Relaxed surfaces of WPdAg2S4 (P-42m)

Miller indices refer to the conventional cell with roughly a = 6.1 Å, c = 5.6 Å. A slab's termination, or an adsorbate's site, needn't be the most stable one. Unless it was free, the lattice is the bulk crystal's, which may come from another functional.

A (100) slab (12 Ag, 6 Pd, 24 S and 6 W atoms), relaxed in r2SCAN:
48
Lattice="8.2653 0 0 0.5658 8.2459 0 0 0 32.8637" pbc="T T F"
Ag 0 0 7.554
S 6.188 4.059 9.027
S 2.643 4.187 9.027
S 6.359 0.056 9.079
S 2.472 8.189 9.079
W 0 0 10.414
Ag 2.197 2.122 10.391
Pd 6.364 2.063 10.365
W 4.416 4.123 10.4
Ag 6.634 6.124 10.391
Pd 2.467 6.182 10.365
S 8.321 1.876 11.703
S 4.362 2.245 11.722
S 4.469 6.001 11.722
S 0.51 6.37 11.703
Ag 0 0 13.405
Ag 4.416 4.123 13.419
S 6.395 0.07 15.106
S 6.284 4.058 15.118
S 2.547 4.188 15.118
S 2.436 8.176 15.106
W 0 0 16.426
Ag 2.214 2.055 16.432
Pd 6.34 2.061 16.432
W 4.416 4.123 16.437
Pd 2.491 6.185 16.432
Ag 6.618 6.191 16.432
S 8.328 1.868 17.745
S 0.503 6.378 17.745
S 4.357 2.252 17.758
S 4.474 5.994 17.758
Ag 0 0 19.445
Ag 4.416 4.123 19.459
S 6.388 0.075 21.142
S 2.443 8.171 21.142
S 6.291 4.05 21.161
S 2.54 4.196 21.161
W 4.416 4.123 22.45
W 0 0 22.463
Ag 2.148 2.076 22.473
Pd 6.344 2.085 22.499
Pd 2.487 6.161 22.499
Ag 6.683 6.17 22.473
S 8.323 1.773 23.836
S 4.341 2.217 23.785
S 4.49 6.029 23.785
S 0.508 6.473 23.836
Ag 4.416 4.123 25.31

A (100) slab (6 Ag, 3 Pd, 12 S and 3 W atoms), relaxed in r2SCAN with the first 11 atoms held:
24
Lattice="5.6409 0 0 0 6.0412 0 0 0 31.163" pbc="T T F"
Ag 0 0 11.711
S 1.326 1.32 13.411
S 4.315 4.721 13.411
W 0 0 14.731
Pd 2.82 0 14.731
Ag 0 3.021 14.731
S 4.315 1.32 16.051
S 1.326 4.721 16.051
Ag 0 0 17.752
S 1.326 1.32 19.452
S 4.315 4.721 19.452
S 1.248 1.241 7.336
S 4.393 4.8 7.336
Pd 2.82 0 8.637
Ag 0 3.021 8.644
W 0 0 8.707
S 4.3 1.323 10.015
S 1.341 4.718 10.015
W 0 0 20.752
Pd 2.82 0 20.798
Ag 0 3.021 20.773
S 4.316 1.322 22.13
S 1.325 4.72 22.13
Ag 0 0 23.719

A (210) slab (8 Ag, 4 Pd, 16 S and 4 W atoms), relaxed in r2SCAN with the first 14 atoms held:
32
Lattice="5.6409 0 0 0 13.5086 0 0 0 27.3177" pbc="T T F"
W 0 5.403 11.843
Pd 2.82 5.403 11.843
Ag 0 12.158 11.843
S 4.315 7.174 12.433
S 1.326 0.59 12.773
Ag 0 2.702 13.193
S 1.326 4.813 13.613
S 4.315 11.738 13.954
W 0 0 14.544
Pd 2.82 0 14.544
Ag 0 6.754 14.544
S 4.315 1.771 15.135
S 1.326 8.695 15.475
Ag 0 10.807 15.895
S 1.379 11.357 7.506
S 4.507 9.088 8.549
Pd 2.981 10.83 9.129
W 0.155 10.803 9.226
S 4.497 12.599 9.671
S 1.245 5.927 10.094
Ag 0.12 8.133 10.502
S 1.484 10.226 11.029
S 4.44 3.648 11.073
Ag 2.877 2.595 12.75
Ag 2.844 6.455 14.967
S 1.223 13.048 16.394
Ag 2.826 11.098 16.559
S 4.478 6.239 16.882
W 0.059 8.103 17.317
Pd 2.897 8.122 17.373
S 4.46 9.871 18.037
S 1.272 7.573 19.026

A (110) slab (6 Ag, 3 Pd, 12 S and 3 W atoms), relaxed in r2SCAN with the first 11 atoms held:
24
Lattice="5.6409 0 0 0 8.5436 0 0 0 27.2861" pbc="T T F"
S 1.326 4.272 11.373
Ag 0 2.136 11.642
Ag 0 6.408 11.642
S 1.326 0 11.911
W 0 0 13.778
Pd 2.82 0 13.778
S 4.315 1.867 13.778
S 4.315 6.677 13.778
S 1.326 0 15.644
Ag 0 2.136 15.914
Ag 0 6.408 15.914
S 1.323 4.272 7.612
S 4.519 2.364 9.252
Pd 2.952 4.272 9.332
S 4.519 6.18 9.252
W 0.105 4.272 9.398
Ag 2.845 1.968 11.109
Ag 2.845 6.575 11.109
S 1.418 4.272 16.068
W 0.088 4.272 17.958
S 4.435 2.431 18.081
Pd 2.916 4.272 18.066
S 4.435 6.113 18.081
S 1.31 4.272 19.765

A (111) slab (8 Ag, 4 Pd, 16 S and 4 W atoms), relaxed in r2SCAN with the first 9 atoms held:
32
Lattice="8.2653 0 0 3.8497 7.314 0 0 0 28.0451" pbc="T T F"
W 0.566 0.342 11.576
Ag 8.831 2.837 13.279
Ag 6.623 6.494 13.279
Pd 10.756 6.494 13.279
S 0.626 0.378 13.864
S 4.921 0.162 14.181
S 2.435 4.28 14.181
S 6.962 4.203 14.293
W 8.831 5.332 14.981
S 6.229 1.679 7.371
S 4.387 4.73 7.371
S 2.704 1.632 7.503
W 4.485 2.708 8.222
Ag 6.663 1.515 9.81
Ag 4.445 5.191 9.81
Pd 2.479 1.496 9.853
S 4.512 2.724 10.541
S 8.795 2.475 10.77
S 6.287 6.63 10.77
S 10.833 6.54 10.877
Ag 5.042 0.504 16.677
Ag 2.794 4.227 16.677
Pd 6.908 4.17 16.692
S 8.893 5.369 17.276
S 3.099 1.871 17.616
S 6.867 1.954 17.623
S 4.928 5.166 17.623
W 4.981 3.007 18.352
Ag 8.711 1.833 19.203
Ag 5.679 6.855 19.203
Pd 3.039 1.835 19.905
S 4.977 3.005 20.541
